Relaxed point defects in AgCuAl2S4 (I-4)

Each is one defect in a periodic cell, named by the atoms that it adds and removes. Nearby atoms may have rearranged, and its site needn't be the most stable one. Unless it was free, the lattice is the bulk crystal's, which may come from another functional.

P in place of one S atom (Ag6Al12Cu6PS23, charge +1), loosely relaxed in r2SCAN+rVV10:
48
Lattice="2.733 -8.199 -5.2295 2.733 8.199 -5.2295 8.199 -2.733 5.2295" pbc="T T T"
Al 8.157 -0.113 -7.933
Cu 5.489 -2.682 -7.806
S 4.693 -0.769 -6.757
P 6.362 0.962 -6.81
S 9.626 -1.289 -6.688
S 4.139 4.187 -6.701
S 6.755 -4.167 -6.523
Ag 7.918 2.566 -5.357
Al 5.436 5.377 -5.3
Al 5.471 -5.47 -5.212
Ag 8.279 -2.733 -5.152
Ag 2.773 2.759 -5.165
Al 5.6 0.107 -4.799
S 12.149 -1.185 -3.974
S 4.21 6.671 -3.968
S 9.623 1.3 -3.948
S 6.668 4.134 -3.87
S 6.662 -6.752 -3.805
S 4.268 -4.146 -3.845
S 9.813 -4.142 -3.742
S 6.804 -1.335 -3.66
S 4.181 1.325 -3.645
Cu 2.777 -5.494 -2.664
Cu 8.187 -5.405 -2.657
Al 11.015 -2.583 -2.633
Al 5.484 -2.766 -2.525
Cu 2.677 -0.044 -2.517
Cu 8.272 0.066 -2.529
Al 5.468 2.789 -2.495
S 9.445 -6.959 -1.481
S 4.011 -1.536 -1.358
S 1.436 1.528 -1.363
S 9.465 3.953 -1.435
S 6.875 -4.058 -1.309
S 9.534 -1.5 -1.328
S 6.928 1.53 -1.305
Al 8.126 -8.175 -0.117
Al 8.203 -2.76 -0.007
Ag 5.44 0.001 0.025
Al 8.247 2.767 0.042
Ag 10.765 -5.68 0.132
S 9.461 -4.016 1.379
S 6.991 -1.457 1.364
S 9.473 1.497 1.45
Cu 5.46 -2.76 2.535
Al 8.16 -5.478 2.552
Al 8.214 0 2.596
Ag 8.163 -2.748 5.18

P in place of one S atom (Ag12Al24Cu12PS47, charge -1), relaxed in r2SCAN+rVV10:
96
Lattice="-8.199 -8.199 -5.2295 8.199 -8.199 -5.2295 5.466 -5.466 10.4589" pbc="T T T"
Ag 0.016 -16.403 -10.416
Cu -0.003 -13.686 -7.837
P 1.257 -15.072 -6.624
S -1.292 -12.158 -6.629
S 4.195 -12.164 -6.602
Al 0.029 -16.363 -5.256
Ag 2.709 -13.746 -5.264
Ag 2.73 -19.091 -5.229
Ag -2.68 -13.691 -5.21
Al 0.008 -10.965 -5.227
Al 5.468 -10.934 -5.228
Ag -2.717 -8.234 -5.239
Ag 2.726 -8.219 -5.22
S -4.208 -6.77 -3.878
S 6.669 -6.746 -3.86
S 4.258 -15.124 -3.817
S 1.238 -12.211 -3.817
S 6.705 -12.207 -3.836
S -6.67 -9.674 -3.848
S -1.219 -9.67 -3.842
S 4.24 -9.656 -3.837
S 1.224 -6.765 -3.829
Cu 2.724 -16.411 -2.629
Al -0.004 -13.684 -2.631
Al 5.48 -13.669 -2.615
Cu -2.722 -10.953 -2.615
Cu 2.742 -10.934 -2.608
Cu 8.207 -10.908 -2.611
Al -5.505 -8.153 -2.569
Al -0.007 -8.217 -2.602
Al 5.486 -8.212 -2.607
Cu -2.75 -5.481 -2.622
Cu 2.744 -5.486 -2.617
S 3.999 -17.914 -1.387
S 1.45 -14.907 -1.386
S 6.935 -14.893 -1.386
S -1.444 -12.449 -1.378
S 4.014 -12.449 -1.386
S 6.893 -9.455 -1.362
S -3.994 -9.443 -1.41
S 1.46 -9.43 -1.373
S -1.457 -6.978 -1.385
S 4.027 -6.975 -1.38
S 1.456 -3.98 -1.397
Ag 5.443 -16.391 -0.018
Al 2.726 -13.673 -0.006
Al 8.211 -13.669 0.006
Ag -0.004 -10.932 0.007
Ag 5.449 -10.946 0.011
Al -2.757 -8.212 -0.006
Al 2.742 -8.194 0.007
Ag -0.008 -5.471 0.002
Al 2.731 -2.749 0.003
S 1.497 -17.852 1.386
S 6.97 -17.823 1.356
S 3.951 -14.948 1.389
S 9.433 -14.947 1.402
S -3.968 -12.376 1.386
S 1.503 -12.39 1.389
S 6.965 -12.401 1.391
S -1.51 -9.481 1.39
S 3.957 -9.483 1.403
S 9.401 -9.498 1.405
S 6.95 -6.96 1.438
S 1.507 -6.916 1.393
S 3.974 -4.036 1.38
Al 2.722 -16.398 2.622
Al 8.206 -16.422 2.618
Cu -0.015 -13.654 2.622
Cu 5.473 -13.691 2.616
Cu 10.944 -13.671 2.617
Al -2.734 -10.932 2.622
Al 2.732 -10.941 2.622
Al 8.19 -10.94 2.617
Cu 0.002 -8.207 2.608
Al 2.733 -5.459 2.623
Cu 5.443 -8.214 2.657
S 1.262 -15.172 3.834
S 6.751 -15.191 3.845
S 4.194 -12.173 3.838
S 9.633 -12.184 3.839
S 1.28 -9.711 3.838
S 1.284 -4.23 3.849
S -1.288 -12.157 3.853
S 6.738 -9.719 3.863
S 4.167 -6.694 3.867
Al 0.008 -10.941 5.248
Al 5.462 -10.949 5.242
Al 10.909 -10.95 5.222
Ag 2.721 -8.218 5.245
Ag 8.189 -8.199 5.235
Al 5.461 -5.463 5.236
S 4.238 -9.661 6.627
S 6.689 -6.748 6.623
Al 5.465 -8.205 7.853
S 4.028 -6.966 9.084

P in place of one S atom (Ag12Al24Cu12PS47, atomic moments summing to 0.7 μB), relaxed in r2SCAN+rVV10:
96
Lattice="-8.199 -8.199 -5.2295 8.199 -8.199 -5.2295 5.466 -5.466 10.4589" pbc="T T T"
Cu 0.056 -13.674 -7.786
P 1.26 -15.124 -6.608
S -1.303 -12.141 -6.629
S 4.196 -12.15 -6.63
Ag 2.671 -13.648 -5.293
Ag 2.722 -19.113 -5.227
Ag -2.704 -13.68 -5.224
Al -0.007 -10.93 -5.238
Al 5.474 -10.923 -5.235
Ag 2.721 -8.21 -5.223
Ag 8.2 -8.2 -5.222
S 4.198 -15.104 -3.889
S 6.692 -12.213 -3.851
S -6.69 -9.658 -3.851
S -4.208 -6.759 -3.879
S 1.209 -12.215 -3.837
S -1.23 -9.659 -3.846
S 4.249 -9.644 -3.841
S 1.223 -6.755 -3.839
S 6.723 -6.73 -3.811
Cu 2.742 -16.4 -2.623
Al -0.024 -13.686 -2.61
Al 5.452 -13.668 -2.639
Cu -2.723 -10.956 -2.626
Cu 2.729 -10.939 -2.635
Cu 8.198 -10.931 -2.627
Al -5.453 -8.193 -2.61
Al -0.006 -8.205 -2.614
Al 5.484 -8.205 -2.591
Cu -2.739 -5.478 -2.627
Cu 2.736 -5.477 -2.622
S 4.015 -17.9 -1.384
S 1.453 -14.901 -1.395
S 6.911 -14.886 -1.407
S -1.45 -12.436 -1.376
S 4.008 -12.441 -1.398
S -3.995 -9.457 -1.405
S 1.455 -9.437 -1.394
S 6.919 -9.447 -1.376
S -1.456 -6.974 -1.389
S 4.019 -6.971 -1.387
S 1.453 -3.974 -1.397
Al 2.74 -19.131 0.007
Ag 5.459 -16.379 -0.011
Al 2.72 -13.663 -0.008
Al 8.196 -13.66 -0.012
Ag -0.01 -10.919 0.009
Ag 5.455 -10.947 0
Al -2.748 -8.212 -0.02
Al 2.734 -8.2 -0.003
Al 8.194 -8.205 0.04
Ag -0.005 -5.47 -0.005
Al 2.724 -2.741 -0.003
S 1.5 -17.852 1.383
S 6.983 -17.822 1.353
S 3.954 -14.939 1.379
S 9.431 -14.932 1.382
S -3.965 -12.373 1.385
S 1.495 -12.384 1.384
S 6.971 -12.389 1.387
S -1.514 -9.463 1.393
S 3.96 -9.484 1.385
S 9.42 -9.505 1.424
S 1.504 -6.917 1.381
S 6.93 -6.945 1.436
S 3.967 -4.025 1.374
Al 2.711 -16.38 2.604
Al 8.206 -16.386 2.603
Cu -0.013 -13.659 2.61
Cu 5.469 -13.672 2.604
Cu 10.94 -13.66 2.61
Al 8.2 -10.951 2.638
Al -2.732 -10.929 2.616
Al 2.732 -10.936 2.611
Cu 0.003 -8.194 2.608
Al 2.731 -5.463 2.611
Cu 5.434 -8.218 2.653
S 1.26 -15.166 3.835
S 6.746 -15.172 3.838
S -1.285 -12.159 3.844
S 4.191 -12.164 3.831
S 1.281 -9.7 3.83
S 1.279 -4.23 3.835
S 9.66 -12.18 3.865
S 6.742 -9.715 3.856
S 4.165 -6.692 3.858
Ag 2.747 -13.689 5.201
Al 0.016 -10.939 5.224
Al 5.458 -10.94 5.235
Ag 2.722 -8.212 5.24
Ag 8.195 -8.197 5.226
Al 5.456 -5.464 5.232
S 4.234 -9.654 6.621
S 6.692 -6.746 6.612
Al 5.469 -8.201 7.841
S 4.02 -6.963 9.067
